Relaxed surfaces of Bi2Te3 (P-3c1)

Miller indices refer to the conventional cell with roughly a = 11.8 Å, c = 22.5 Å. A slab's termination, or an adsorbate's site, needn't be the most stable one. Unless it was free, the lattice is the bulk crystal's, which may come from another functional.

A (0001) slab (28 Bi and 42 Te atoms), relaxed in r2SCAN+rVV10:
70
Lattice="11.5659 0 0 -5.7829 10.0163 0 0 0 33.1475" pbc="T T F"
Te 4.961 0.955 7.265
Te 0.823 2.381 7.262
Te 8.259 3.819 7.265
Te 4.129 5.243 7.265
Te 0 6.678 7.265
Te -4.133 8.113 7.262
Te 3.31 9.539 7.262
Bi 2.482 0.473 8.978
Bi 9.915 1.912 8.978
Bi 5.783 3.339 8.972
Bi 1.646 4.765 8.98
Bi -2.48 6.208 8.98
Bi 4.952 7.631 8.978
Bi 0.834 9.059 8.98
Te 0 0 11.039
Te 7.441 1.436 11.043
Te 3.306 2.854 11.043
Te -0.843 4.302 11.027
Te 6.602 5.726 11.043
Te 2.479 7.135 11.027
Te -1.636 8.596 11.027
Bi 4.969 0.96 13.105
Bi 0.817 2.402 13.066
Bi 8.25 3.823 13.105
Bi 4.13 5.233 13.105
Bi 0 6.678 13.11
Bi -4.111 8.108 13.066
Bi 3.295 9.523 13.066
Te 2.467 0.513 14.778
Te 9.888 1.88 14.778
Te 5.783 3.339 14.848
Te 1.634 4.774 14.83
Te -2.466 6.215 14.83
Te 4.994 7.623 14.778
Te 0.832 9.044 14.83
Te 6.615 0.972 18.317
Te 3.317 3.802 18.317
Te 7.417 5.243 18.317
Te 0 6.678 18.3
Te -0.789 2.393 18.37
Te 4.105 8.136 18.37
Te -3.316 9.503 18.37
Bi 5.783 3.339 20.037
Bi -1.653 4.783 20.042
Bi 2.467 6.193 20.042
Bi -0.814 9.056 20.042
Bi 9.078 0.494 20.081
Bi 1.672 1.908 20.081
Bi 6.6 7.614 20.081
Te 0 0 22.109
Te 4.147 1.421 22.121
Te 8.262 2.881 22.121
Te 0.819 4.29 22.105
Te 4.94 5.714 22.121
Te -2.477 7.162 22.105
Te 1.658 8.581 22.105
Bi 6.616 0.957 24.168
Bi -0.831 2.386 24.169
Bi 3.303 3.808 24.168
Bi 7.429 5.252 24.168
Bi 0 6.678 24.175
Bi 4.132 8.104 24.169
Bi -3.301 9.543 24.169
Te 9.093 0.477 25.885
Te 1.65 1.903 25.885
Te 5.783 3.339 25.882
Te -1.654 4.774 25.882
Te 2.476 6.197 25.882
Te 6.606 7.636 25.885
Te -0.822 9.062 25.882
